Relaxed point defects in Bi14Te13S8 (R3)

Each is one defect in a periodic cell, named by the atoms that it adds and removes. Nearby atoms may have rearranged, and its site needn't be the most stable one. Unless it was free, the lattice is the bulk crystal's, which may come from another functional.

One S vacancy (Bi28S15Te26, charge +2), loosely relaxed in r2SCAN+rVV10:
69
Lattice="-11.2115 0 0 -5.6058 -9.7095 0 -5.6058 -3.2365 20.2989" pbc="T T T"
Bi -10.401 -8.776 1.705
Bi -6.407 -7.408 1.702
Bi -13.606 -6.021 1.711
Bi -9.614 -4.625 1.703
Bi -5.6 -3.24 1.72
Bi -1.59 -1.845 1.699
Bi -8.814 -0.457 1.701
Te -7.993 -9.243 3.506
Te -15.243 -7.866 3.508
Te -11.216 -6.458 3.513
Te -7.227 -5.073 3.496
Te -3.205 -3.696 3.496
Te -10.421 -2.279 3.502
Te -6.405 -0.907 3.489
Te -12.801 -8.373 6.622
Te -8.8 -6.92 6.625
Te -4.787 -5.584 6.591
Te -12.031 -4.157 6.618
Te -8.022 -2.771 6.605
Te -3.976 -1.383 6.606
Bi -5.603 -3.253 8.306
Bi -10.361 -8.746 8.4
Bi -13.622 -6.083 8.386
Bi -9.679 -4.592 8.41
Bi -14.249 -10.215 8.538
Bi -6.461 -7.258 8.531
Bi -12.932 -1.98 8.527
S -12.191 -10.643 10.071
S -7.115 -5.251 10.061
S -14.324 -3.557 10.069
S -8.024 -9.216 10.176
S -15.197 -7.834 10.182
S -11.217 -6.474 10.18
S -10.398 -2.347 10.201
Bi -16.813 -9.711 11.865
Bi -12.815 -8.269 11.942
Bi -8.849 -6.97 11.925
Bi -11.952 -4.185 11.947
Bi -9.589 -11.063 12.01
Bi -15.982 -5.592 12.016
Bi -8.052 -2.774 12.037
Te -18.423 -11.528 13.707
Te -14.445 -10.15 13.717
Te -17.625 -7.4 13.704
Te -5.6 -3.225 13.745
Te -10.431 -8.745 13.756
Te -13.576 -6.004 13.769
Te -9.631 -4.657 13.772
Te -16.019 -12.061 16.752
Te -11.989 -10.614 16.755
Te -19.235 -9.234 16.761
Te -15.183 -7.861 16.761
Te -7.237 -5.094 16.761
Te -14.396 -3.743 16.767
S -11.203 -6.483 17.171
Bi -13.618 -12.459 18.53
Bi -20.81 -11.108 18.536
Bi -16.821 -9.708 18.543
Bi -16.044 -5.558 18.537
Bi -12.762 -8.256 18.557
Bi -8.896 -6.92 18.562
Bi -11.988 -4.235 18.556
S -18.382 -11.584 20.26
S -14.409 -10.123 20.256
S -10.398 -8.797 20.283
S -17.663 -7.421 20.258
S -13.63 -6.013 20.279
S -9.602 -4.601 20.281
S -5.61 -3.235 20.275

One S vacancy (Bi28S15Te26, charge +1, atomic moments summing to 0.5 μB), relaxed in r2SCAN+rVV10:
69
Lattice="-11.2115 0 0 -5.6058 -9.7095 0 -5.6058 -3.2365 20.2989" pbc="T T T"
Bi -10.406 -8.776 1.707
Bi -6.408 -7.407 1.705
Bi -13.607 -6.017 1.714
Bi -9.616 -4.626 1.708
Bi -5.601 -3.239 1.723
Bi -1.593 -1.846 1.705
Bi -8.814 -0.457 1.703
Te -8 -9.24 3.51
Te -15.243 -7.861 3.51
Te -11.219 -6.458 3.518
Te -7.228 -5.072 3.503
Te -3.208 -3.697 3.505
Te -10.42 -2.281 3.508
Te -6.409 -0.906 3.497
Te -12.835 -8.346 6.649
Te -4.8 -5.584 6.638
Te -11.996 -4.133 6.648
Te -8.006 -2.765 6.642
Te -3.962 -1.389 6.646
Te -8.795 -6.96 6.651
Bi -10.408 -8.771 8.423
Bi -13.613 -6.017 8.41
Bi -9.626 -4.625 8.424
Bi -5.59 -3.252 8.385
Bi -14.4 -10.19 8.483
Bi -6.418 -7.433 8.489
Bi -12.803 -1.837 8.481
S -12.238 -10.617 10.066
S -7.115 -5.309 10.06
S -14.298 -3.522 10.073
S -8.045 -9.223 10.207
S -15.199 -7.834 10.2
S -11.206 -6.474 10.188
S -10.388 -2.351 10.222
Bi -16.803 -9.714 11.876
Bi -12.814 -8.282 11.925
Bi -8.826 -6.958 11.923
Bi -15.965 -5.564 11.936
Bi -11.973 -4.174 11.932
Bi -9.621 -11.064 11.976
Bi -8.031 -2.811 11.97
Te -18.446 -11.526 13.69
Te -14.423 -10.181 13.689
Te -10.441 -8.742 13.748
Te -17.596 -7.379 13.683
Te -13.597 -5.997 13.747
Te -5.603 -3.241 13.725
Te -9.632 -4.646 13.756
Te -16.02 -12.057 16.75
Te -11.988 -10.615 16.758
Te -19.236 -9.233 16.756
Te -15.182 -7.864 16.761
Te -7.241 -5.099 16.762
Te -14.4 -3.743 16.764
S -11.204 -6.484 17.171
Bi -13.618 -12.46 18.529
Bi -20.809 -11.107 18.535
Bi -16.822 -9.708 18.538
Bi -16.047 -5.559 18.535
Bi -12.765 -8.258 18.558
Bi -8.895 -6.922 18.562
Bi -11.99 -4.234 18.552
S -18.384 -11.586 20.261
S -14.411 -10.122 20.255
S -10.4 -8.799 20.287
S -17.665 -7.418 20.259
S -13.63 -6.01 20.281
S -9.603 -4.602 20.283
S -5.613 -3.235 20.276

One S vacancy (Bi28S15Te26, charge -1, atomic moments summing to 0.7 μB), relaxed in r2SCAN+rVV10:
69
Lattice="-11.2115 0 0 -5.6058 -9.7095 0 -5.6058 -3.2365 20.2989" pbc="T T T"
S -5.61 -9.7 0.01
S -4.788 -5.561 0.023
S -8.021 -2.77 0.015
S -3.997 -1.361 0.017
Bi -6.4 -7.407 1.742
Bi -1.584 -1.842 1.745
Bi -8.808 -0.453 1.741
Bi -10.404 -8.777 1.754
Bi -13.596 -6.012 1.762
Bi -9.609 -4.626 1.753
Bi -5.594 -3.236 1.76
Te -7.992 -9.241 3.542
Te -15.24 -7.858 3.545
Te -7.222 -5.067 3.531
Te -3.201 -3.688 3.536
Te -10.416 -2.272 3.543
Te -6.406 -0.899 3.532
Te -11.209 -6.459 3.555
Te -12.928 -8.382 6.669
Te -8.809 -7.005 6.658
Te -4.83 -5.611 6.657
Te -11.974 -4.132 6.685
Te -8.011 -2.776 6.678
Te -3.896 -1.39 6.678
Bi -14.771 -10.247 8.313
Bi -6.395 -7.646 8.309
Bi -10.488 -8.838 8.429
Bi -13.637 -6.003 8.41
Bi -9.569 -4.682 8.431
Bi -5.577 -3.239 8.447
Bi -12.558 -1.672 8.402
S -14.358 -3.608 10.118
S -12.037 -10.66 10.161
S -8.043 -9.247 10.17
S -15.236 -7.856 10.17
S -11.207 -6.476 10.161
S -7.205 -5.04 10.188
S -10.385 -2.315 10.193
Bi -9.629 -11.09 11.848
Bi -12.82 -8.351 11.828
Bi -8.799 -6.931 11.847
Bi -15.996 -5.545 11.797
Bi -16.791 -9.7 11.925
Bi -12.017 -4.161 11.881
Bi -7.972 -2.821 11.859
Te -17.601 -7.341 13.643
Te -13.624 -5.998 13.63
Te -18.441 -11.536 13.67
Te -14.399 -10.151 13.672
Te -10.439 -8.729 13.652
Te -9.625 -4.63 13.676
Te -5.599 -3.233 13.657
Te -16.016 -12.054 16.764
Te -11.977 -10.611 16.779
Te -19.236 -9.23 16.776
Te -15.176 -7.851 16.779
Te -7.237 -5.096 16.786
Te -14.401 -3.745 16.781
S -11.202 -6.48 17.207
Bi -13.619 -12.457 18.543
Bi -16.818 -9.702 18.547
Bi -20.806 -11.105 18.553
Bi -12.774 -8.263 18.584
Bi -8.888 -6.92 18.586
Bi -16.046 -5.554 18.558
Bi -11.991 -4.223 18.575
S -18.37 -11.584 20.296
S -14.403 -10.108 20.288
S -17.67 -7.417 20.294

One Te vacancy (Bi28S16Te25, charge +2), loosely relaxed in r2SCAN+rVV10:
69
Lattice="-11.2115 0 0 -5.6058 -9.7095 0 -5.6058 -3.2365 20.2989" pbc="T T T"
S -12.889 -8.49 0.093
S -8.872 -6.734 0.084
S -3.819 -1.38 0.111
Bi -9.556 -4.766 1.635
Bi -1.762 -1.82 1.638
Bi -8.705 -0.324 1.64
Bi -6.344 -7.443 1.76
Bi -13.614 -5.955 1.789
Bi -5.656 -3.271 1.785
Bi -10.409 -8.775 1.881
Te -7.236 -5.096 3.539
Te -7.978 -9.266 3.573
Te -15.22 -7.893 3.567
Te -11.226 -6.441 3.582
Te -3.217 -3.659 3.556
Te -6.438 -0.924 3.566
Te -12.843 -8.336 6.648
Te -8.789 -6.984 6.648
Te -4.8 -5.583 6.627
Te -11.955 -4.107 6.627
Te -8.05 -2.762 6.625
Te -3.967 -1.387 6.644
S -16.804 -9.723 7.067
Bi -10.44 -8.794 8.426
Bi -6.377 -7.47 8.44
Bi -13.606 -5.975 8.404
Bi -9.587 -4.636 8.429
Bi -5.612 -3.233 8.419
Bi -12.76 -1.784 8.449
Bi -14.497 -10.161 8.455
S -12.055 -10.656 10.15
S -14.406 -3.656 10.145
S -8.021 -9.233 10.174
S -15.205 -7.83 10.171
S -11.219 -6.479 10.171
S -7.158 -5.112 10.155
S -10.393 -2.33 10.184
Bi -9.619 -11.087 11.89
Bi -16.811 -9.709 11.91
Bi -12.8 -8.322 11.886
Bi -8.809 -6.924 11.882
Bi -15.989 -5.539 11.892
Bi -12.005 -4.172 11.895
Bi -7.998 -2.794 11.91
Te -18.441 -11.548 13.678
Te -14.416 -10.174 13.683
Te -10.418 -8.746 13.679
Te -17.617 -7.37 13.672
Te -13.59 -6.013 13.697
Te -9.626 -4.626 13.706
Te -5.594 -3.219 13.702
Te -16.03 -12.066 16.723
Te -11.998 -10.578 16.703
Te -19.255 -9.235 16.698
Te -15.189 -7.849 16.747
Te -7.217 -5.1 16.747
Te -14.392 -3.775 16.767
S -11.204 -6.484 17.155
Bi -13.579 -12.471 18.428
Bi -16.841 -9.665 18.425
Bi -20.872 -11.09 18.502
Bi -8.862 -6.979 18.544
Bi -12.018 -4.263 18.491
Bi -12.731 -8.225 18.551
Bi -16.051 -5.56 18.576
S -11.218 -12.905 20.261
S -10.398 -8.802 20.288
S -17.716 -7.444 20.256
S -13.612 -6.038 20.296

One Te vacancy (Bi28S16Te25, charge +1, atomic moments summing to 0.5 μB), relaxed in r2SCAN+rVV10:
69
Lattice="-11.2115 0 0 -5.6058 -9.7095 0 -5.6058 -3.2365 20.2989" pbc="T T T"
S -12.909 -8.523 0.092
S -8.874 -6.674 0.085
S -3.789 -1.396 0.11
Bi -6.394 -7.405 1.748
Bi -9.599 -4.594 1.669
Bi -1.619 -1.835 1.68
Bi -8.832 -0.465 1.684
Bi -10.422 -8.771 1.802
Bi -13.618 -6.018 1.767
Bi -5.61 -3.252 1.76
Te -7.984 -9.274 3.536
Te -15.253 -7.913 3.536
Te -11.209 -6.431 3.535
Te -7.242 -5.055 3.52
Te -3.178 -3.684 3.521
Te -6.451 -0.921 3.519
Te -12.841 -8.337 6.642
Te -8.79 -6.983 6.644
Te -4.8 -5.583 6.624
Te -11.956 -4.114 6.627
Te -8.047 -2.762 6.625
Te -3.966 -1.388 6.638
S -16.803 -9.724 7.067
Bi -10.438 -8.795 8.422
Bi -6.377 -7.467 8.436
Bi -13.606 -5.98 8.403
Bi -9.588 -4.635 8.427
Bi -5.609 -3.234 8.415
Bi -12.762 -1.786 8.447
Bi -14.492 -10.162 8.453
S -12.058 -10.656 10.149
S -14.406 -3.654 10.143
S -8.021 -9.234 10.172
S -15.205 -7.833 10.17
S -11.218 -6.479 10.168
S -7.154 -5.112 10.154
S -10.391 -2.33 10.185
Bi -9.616 -11.088 11.893
Bi -16.81 -9.708 11.909
Bi -12.799 -8.32 11.888
Bi -8.807 -6.925 11.882
Bi -15.992 -5.54 11.896
Bi -12.007 -4.173 11.895
Bi -7.998 -2.791 11.91
Te -18.441 -11.547 13.678
Te -14.416 -10.17 13.682
Te -10.415 -8.745 13.681
Te -17.617 -7.37 13.675
Te -13.591 -6.013 13.702
Te -9.629 -4.626 13.703
Te -5.595 -3.221 13.702
Te -16.026 -12.052 16.745
Te -11.993 -10.594 16.725
Te -19.234 -9.242 16.725
Te -15.215 -7.868 16.77
Te -7.236 -5.076 16.772
Te -14.375 -3.778 16.782
S -11.186 -6.489 17.156
Bi -13.599 -12.438 18.491
Bi -20.846 -11.104 18.52
Bi -16.857 -9.697 18.513
Bi -11.981 -4.266 18.517
Bi -12.749 -8.239 18.552
Bi -8.866 -6.965 18.556
Bi -16.059 -5.559 18.568
S -11.234 -12.901 20.243
S -17.697 -7.448 20.239
S -10.406 -8.803 20.285
S -13.594 -6.031 20.265

One Bi vacancy (Bi27S16Te26, charge -3), relaxed in r2SCAN+rVV10:
69
Lattice="-11.2115 0 0 -5.6058 -9.7095 0 -5.6058 -3.2365 20.2989" pbc="T T T"
S -5.615 -9.713 0.028
S -12.886 -8.416 0.025
S -8.7 -6.927 0.014
S -12.06 -4.079 0.028
Bi -10.383 -8.763 1.645
Bi -1.548 -1.885 1.642
Bi -6.454 -7.425 1.655
Bi -13.596 -6.051 1.664
Bi -9.643 -4.617 1.657
Bi -5.599 -3.242 1.689
Bi -8.812 -0.404 1.651
Te -8.031 -9.209 3.504
Te -15.2 -7.859 3.517
Te -11.211 -6.469 3.495
Te -7.236 -5.048 3.477
Te -3.223 -3.715 3.478
Te -10.45 -2.318 3.511
Te -6.384 -0.905 3.464
Te -12.84 -8.342 6.648
Te -4.801 -5.587 6.638
Te -8.021 -2.769 6.647
Te -3.967 -1.395 6.64
Te -8.792 -6.981 6.653
Te -11.98 -4.143 6.656
S -16.804 -9.73 7.094
Bi -10.44 -8.793 8.432
Bi -13.611 -5.996 8.425
Bi -9.596 -4.646 8.44
Bi -5.604 -3.239 8.427
Bi -14.489 -10.171 8.475
Bi -6.38 -7.465 8.465
Bi -12.779 -1.796 8.472
S -12.067 -10.661 10.174
S -8.021 -9.246 10.188
S -15.212 -7.844 10.189
S -11.205 -6.485 10.176
S -7.15 -5.137 10.174
S -14.403 -3.642 10.166
S -10.394 -2.323 10.198
Bi -9.61 -11.087 11.938
Bi -16.808 -9.71 11.934
Bi -8.815 -6.915 11.949
Bi -15.986 -5.557 11.945
Bi -8.009 -2.791 11.949
Bi -12.779 -8.325 11.951
Bi -12.013 -4.185 11.953
Te -18.435 -11.54 13.723
Te -14.422 -10.172 13.729
Te -17.615 -7.38 13.728
Te -5.603 -3.227 13.732
Te -10.406 -8.754 13.759
Te -13.59 -6.018 13.766
Te -9.64 -4.623 13.767
Te -12.021 -10.609 16.75
Te -14.393 -3.722 16.747
Te -16.06 -12.009 16.77
Te -19.168 -9.234 16.799
Te -15.2 -7.917 16.789
Te -7.231 -5.109 16.75
S -11.193 -6.485 17.168
Bi -13.708 -12.424 18.473
Bi -20.733 -11.052 18.478
Bi -12.852 -8.241 18.5
Bi -8.867 -7.011 18.496
Bi -16.026 -5.656 18.473
Bi -11.929 -4.173 18.48
S -10.366 -8.807 20.283
S -13.657 -6.034 20.276
S -9.624 -4.575 20.273

One Bi vacancy (Bi27S16Te26, charge -2, atomic moments summing to 0.6 μB), relaxed in r2SCAN+rVV10:
69
Lattice="-11.2115 0 0 -5.6058 -9.7095 0 -5.6058 -3.2365 20.2989" pbc="T T T"
S -12.87 -8.432 0.004
S -12.084 -4.059 0
Bi -10.382 -8.76 1.643
Bi -13.595 -6.048 1.648
Bi -9.647 -4.605 1.635
Bi -1.559 -1.878 1.637
Bi -6.453 -7.413 1.656
Bi -5.608 -3.232 1.676
Bi -8.808 -0.413 1.653
Te -3.224 -3.715 3.45
Te -8.033 -9.204 3.496
Te -15.195 -7.849 3.498
Te -11.213 -6.464 3.465
Te -7.245 -5.042 3.454
Te -10.454 -2.318 3.499
Te -6.38 -0.902 3.453
Te -4.793 -5.592 6.65
Te -12.836 -8.348 6.664
Te -8.788 -6.988 6.666
Te -11.979 -4.146 6.658
Te -8.02 -2.777 6.656
Te -3.961 -1.4 6.652
S -16.801 -9.731 7.102
Bi -10.437 -8.803 8.448
Bi -13.604 -5.995 8.44
Bi -5.599 -3.245 8.44
Bi -14.485 -10.175 8.482
Bi -6.38 -7.469 8.472
Bi -9.596 -4.648 8.452
Bi -12.772 -1.799 8.48
S -12.065 -10.664 10.183
S -8.015 -9.249 10.2
S -15.194 -7.854 10.212
S -11.211 -6.491 10.194
S -7.152 -5.13 10.181
S -14.394 -3.652 10.179
S -10.4 -2.342 10.215
Bi -9.607 -11.094 11.945
Bi -16.808 -9.712 11.945
Bi -8.813 -6.915 11.946
Bi -15.991 -5.55 11.946
Bi -12.793 -8.334 11.95
Bi -12.001 -4.186 11.963
Bi -8.004 -2.799 11.957
Te -18.433 -11.549 13.728
Te -14.42 -10.181 13.735
Te -17.616 -7.376 13.718
Te -5.602 -3.229 13.741
Te -10.397 -8.754 13.753
Te -13.6 -6.029 13.767
Te -9.632 -4.628 13.771
Te -11.976 -10.587 16.75
Te -7.25 -5.082 16.747
Te -14.389 -3.743 16.736
Te -16.063 -11.98 16.771
Te -19.069 -9.227 16.818
Te -15.322 -7.958 16.817
S -11.217 -6.508 17.147
Bi -13.702 -12.4 18.465
Bi -20.703 -11.089 18.529
Bi -12.851 -8.268 18.531
Bi -8.893 -6.959 18.507
Bi -16.07 -5.613 18.492
Bi -11.931 -4.178 18.462
S -10.395 -8.807 20.245
S -13.659 -6.02 20.249
S -9.61 -4.588 20.241
S -11.202 -12.935 20.283
S -14.306 -10.144 20.295

One interstitial S atom (Bi28S17Te26, charge -2), relaxed in r2SCAN+rVV10:
71
Lattice="-11.2115 0 0 -5.6058 -9.7095 0 -5.6058 -3.2365 20.2989" pbc="T T T"
S -12.745 -8.287 0.105
S -8.047 -2.752 0.125
S -3.995 -1.383 0.114
S -16.793 -9.648 0.177
S -8.783 -6.907 0.188
S -4.804 -5.552 0.225
S -12 -4.148 0.2
Bi -10.401 -8.787 1.803
Bi -5.591 -3.194 1.793
Bi -1.621 -1.827 1.837
Bi -8.757 -0.445 1.782
Bi -6.388 -7.389 1.915
Bi -13.558 -6.057 1.857
Bi -9.579 -4.546 1.869
Te -11.182 -6.472 3.637
Te -7.19 -5.017 3.648
Te -3.219 -3.671 3.602
Te -10.403 -2.209 3.627
Te -6.395 -0.892 3.61
Te -8.006 -9.24 3.66
Te -15.202 -7.88 3.655
Te -8.814 -6.99 6.524
Te -4.804 -5.589 6.528
Te -12.013 -4.141 6.515
Te -8.023 -2.783 6.541
Te -12.862 -8.341 6.553
Te -4.001 -1.386 6.551
S -16.83 -9.749 6.924
Bi -14.508 -10.18 8.335
Bi -10.475 -8.806 8.342
Bi -6.409 -7.485 8.294
Bi -13.625 -5.978 8.31
Bi -9.618 -4.663 8.304
Bi -5.622 -3.236 8.325
Bi -12.783 -1.798 8.33
S -12.066 -10.632 9.941
S -8.023 -9.255 10.026
S -15.228 -7.855 10.016
S -7.223 -5.161 9.954
S -14.389 -3.665 10.037
S -11.224 -6.461 10.058
S -10.442 -2.351 10.063
Bi -12.868 -8.343 11.749
Bi -16.002 -5.6 11.744
Bi -7.995 -2.875 11.748
Bi -9.631 -11.056 11.777
Bi -16.855 -9.73 11.78
Bi -8.796 -6.901 11.762
Bi -12.03 -4.187 11.799
Te -14.429 -10.221 13.518
Te -5.612 -3.244 13.538
Te -18.481 -11.531 13.557
Te -10.455 -8.74 13.555
Te -17.62 -7.386 13.559
Te -13.676 -6.057 13.555
Te -9.596 -4.627 13.588
S -11.914 -4.463 15.385
Te -15.807 -11.761 16.902
Te -19.145 -9.265 16.947
Te -15.125 -7.745 16.941
Te -7.313 -5.102 16.946
Te -14.704 -3.597 16.89
Te -12.006 -10.594 16.962
S -11.023 -6.898 17.341
Bi -11.933 -4.326 17.903
Bi -13.603 -12.432 18.75
Bi -20.815 -11.065 18.747
Bi -16.068 -5.492 18.725
Bi -16.748 -9.637 18.751
Bi -12.756 -8.302 18.785
Bi -8.821 -6.983 18.791

One interstitial Te atom (Bi28S16Te27, charge -2), relaxed in r2SCAN+rVV10:
71
Lattice="-11.2115 0 0 -5.6058 -9.7095 0 -5.6058 -3.2365 20.2989" pbc="T T T"
S -4.825 -5.567 0.024
S -8.04 -2.769 0.004
S -4.036 -1.403 0.014
Bi -10.46 -8.773 1.713
Bi -6.41 -7.392 1.735
Bi -13.631 -6.024 1.712
Bi -9.623 -4.652 1.715
Bi -1.621 -1.861 1.699
Bi -8.849 -0.42 1.659
Bi -5.65 -3.225 1.756
Te -8.044 -9.237 3.504
Te -15.228 -7.842 3.513
Te -11.239 -6.479 3.521
Te -7.257 -5.08 3.54
Te -3.235 -3.723 3.517
Te -10.41 -2.279 3.478
Te -6.518 -0.872 3.478
Bi -12.579 -1.68 6.218
Te -4.48 -1.577 6.276
S -16.174 -9.418 6.576
Te -11.83 -4.542 6.655
Te -8.684 -7.103 6.758
Te -4.758 -5.684 6.793
Te -8.001 -2.901 6.774
Te -12.7 -8.379 6.856
Bi -10.123 -9.146 8.409
Bi -6.292 -7.918 8.396
Bi -14.387 -10.23 8.481
Bi -5.564 -3.381 8.536
Bi -13.596 -6.064 8.612
Bi -9.51 -4.719 8.691
Te -18.633 -10.735 8.945
S -12.06 -10.697 10.252
S -15.169 -7.909 10.288
S -7.18 -5.089 10.326
S -10.183 -2.514 10.345
S -11.156 -6.443 10.366
S -14.514 -3.854 10.39
S -8.165 -8.773 10.841
Bi -12.799 -8.33 11.963
Bi -15.955 -5.504 12.027
Bi -11.976 -4.154 11.955
Bi -8.013 -2.811 12.013
Bi -9.621 -11.009 12.066
Bi -16.894 -9.601 12.071
Bi -8.844 -6.759 12.322
Te -18.45 -11.524 13.785
Te -14.427 -10.119 13.764
Te -13.554 -6.02 13.79
Te -10.51 -8.749 13.906
Te -5.521 -3.225 13.853
Te -17.592 -7.379 13.968
Te -9.77 -4.341 14.023
Te -16.063 -12.017 16.769
Te -12.031 -10.628 16.791
Te -19.265 -9.249 16.784
Te -15.203 -7.858 16.787
Te -7.283 -5.092 16.77
Te -14.427 -3.75 16.764
S -11.228 -6.496 17.191
Bi -20.845 -11.117 18.542
Bi -16.091 -5.55 18.549
Bi -13.668 -12.458 18.566
Bi -16.842 -9.7 18.56
Bi -12.799 -8.261 18.583
Bi -8.921 -6.922 18.585
Bi -12.025 -4.226 18.555
S -11.311 -12.943 20.285
S -18.398 -11.611 20.265
S -14.422 -10.111 20.295
S -17.682 -7.379 20.283

One interstitial Te atom (Bi28S16Te27, charge -1, atomic moments summing to 0.6 μB), loosely relaxed in r2SCAN+rVV10:
71
Lattice="-11.2115 0 0 -5.6058 -9.7095 0 -5.6058 -3.2365 20.2989" pbc="T T T"
S -8.823 -6.886 0.002
S -4.815 -5.563 0.037
S -8.036 -2.77 0.018
S -4.029 -1.401 0.022
S -0.065 -0.013 0.005
Bi -10.462 -8.782 1.727
Bi -6.404 -7.39 1.738
Bi -13.624 -6.03 1.724
Bi -9.621 -4.679 1.711
Bi -1.618 -1.861 1.706
Bi -8.841 -0.418 1.686
Bi -5.649 -3.227 1.761
Te -8.029 -9.227 3.52
Te -15.237 -7.839 3.527
Te -11.236 -6.494 3.527
Te -7.252 -5.083 3.548
Te -3.233 -3.738 3.517
Te -10.4 -2.309 3.484
Te -6.496 -0.886 3.521
Bi -12.512 -1.619 6.12
Te -4.477 -1.507 6.346
S -16.221 -9.445 6.635
Te -8.723 -7.008 6.738
Te -11.85 -4.473 6.672
Te -12.813 -8.326 6.788
Te -4.785 -5.666 6.809
Te -8.007 -2.88 6.778
Bi -10.301 -8.957 8.387
Bi -6.341 -7.795 8.401
Bi -14.397 -10.222 8.526
Bi -13.598 -6.041 8.618
Bi -5.606 -3.368 8.578
Bi -9.537 -4.675 8.669
Te -18.939 -10.747 8.8
S -12.052 -10.684 10.229
S -15.188 -7.913 10.279
S -11.143 -6.508 10.305
S -7.156 -5.127 10.251
S -10.283 -2.39 10.32
S -14.528 -3.874 10.418
S -7.96 -8.841 10.8
Bi -11.974 -4.168 11.945
Bi -9.581 -11.073 12.031
Bi -12.763 -8.34 11.974
Bi -15.959 -5.552 12.024
Bi -8.033 -2.782 12.002
Bi -16.81 -9.639 12.114
Bi -8.772 -6.826 12.302
Te -18.438 -11.57 13.78
Te -14.328 -10.152 13.812
Te -13.543 -6.028 13.778
Te -5.549 -3.228 13.792
Te -10.45 -8.777 13.855
Te -17.585 -7.405 13.991
Te -9.727 -4.417 13.963
Te -16.038 -12.041 16.779
Te -12.009 -10.631 16.818
Te -19.268 -9.261 16.802
Te -15.181 -7.867 16.806
Te -7.272 -5.087 16.797
Te -14.422 -3.758 16.79
S -11.229 -6.499 17.198
Bi -13.654 -12.462 18.579
Bi -20.836 -11.121 18.563
Bi -16.841 -9.708 18.555
Bi -12.788 -8.266 18.597
Bi -8.92 -6.926 18.591
Bi -16.08 -5.558 18.564
Bi -12.019 -4.238 18.568
S -18.382 -11.62 20.29
S -17.687 -7.402 20.29

One interstitial Bi atom (Bi29S16Te26, charge +5), relaxed in r2SCAN+rVV10:
71
Lattice="-11.2115 0 0 -5.6058 -9.7095 0 -5.6058 -3.2365 20.2989" pbc="T T T"
S -4.715 -5.811 0.034
S -4.159 -1.377 0.016
S -16.725 -9.656 0.091
S -12.714 -8.352 0.097
S -8.81 -6.913 0.114
S -7.984 -2.706 0.126
Bi -8.731 -0.451 1.825
Bi -10.382 -8.72 1.918
Bi -6.382 -7.437 1.92
Bi -13.557 -6.091 1.879
Bi -9.559 -4.601 1.888
Bi -5.633 -3.246 1.981
Bi -1.535 -1.846 1.975
Te -3.167 -3.733 3.637
Te -7.972 -9.263 3.71
Te -15.184 -7.847 3.654
Te -11.177 -6.436 3.68
Te -7.225 -5.1 3.694
Te -10.385 -2.243 3.668
Te -6.38 -0.918 3.66
Te -12.873 -8.331 6.549
Te -8.799 -7.002 6.576
Te -4.831 -5.602 6.606
Te -11.967 -4.129 6.603
Te -8.02 -2.775 6.604
Te -3.946 -1.452 6.622
S -16.847 -9.731 7.016
Bi -14.519 -10.153 8.311
Bi -10.469 -8.825 8.31
Bi -13.6 -5.958 8.32
Bi -6.429 -7.451 8.365
Bi -9.551 -4.666 8.369
Bi -5.627 -3.292 8.424
Bi -12.812 -1.808 8.395
S -12.086 -10.639 10.09
S -11.217 -6.513 10.125
S -7.195 -5.121 10.119
S -14.425 -3.689 10.091
S -8.157 -9.291 10.164
S -15.203 -7.771 10.156
S -10.255 -2.386 10.203
Bi -9.809 -10.983 11.691
Bi -12.004 -4.407 11.748
Bi -16.652 -9.469 11.762
Bi -12.788 -8.349 11.858
Bi -8.795 -6.962 11.879
Bi -15.974 -5.524 11.876
Bi -8.242 -2.814 11.858
Te -18.433 -11.507 13.212
Te -14.464 -10.152 13.649
Te -10.431 -8.777 13.671
Te -17.602 -7.365 13.658
Te -13.597 -6.055 13.663
Te -9.71 -4.67 13.681
Te -5.65 -3.223 13.75
Bi -18.596 -11.912 15.99
Te -15.417 -3.814 16.108
Te -19.168 -9.133 16.839
Te -15.716 -12.104 16.939
Te -12.01 -10.535 16.919
Te -15.124 -7.879 16.866
Te -7.357 -5.163 16.945
S -11.174 -6.51 17.351
Bi -20.897 -11.042 18.733
Bi -16.684 -9.742 18.698
Bi -12.801 -8.244 18.719
Bi -16.152 -5.706 18.658
Bi -13.399 -12.438 18.787
Bi -8.952 -6.875 18.816
Bi -11.849 -4.298 18.773
S -17.54 -7.359 20.284
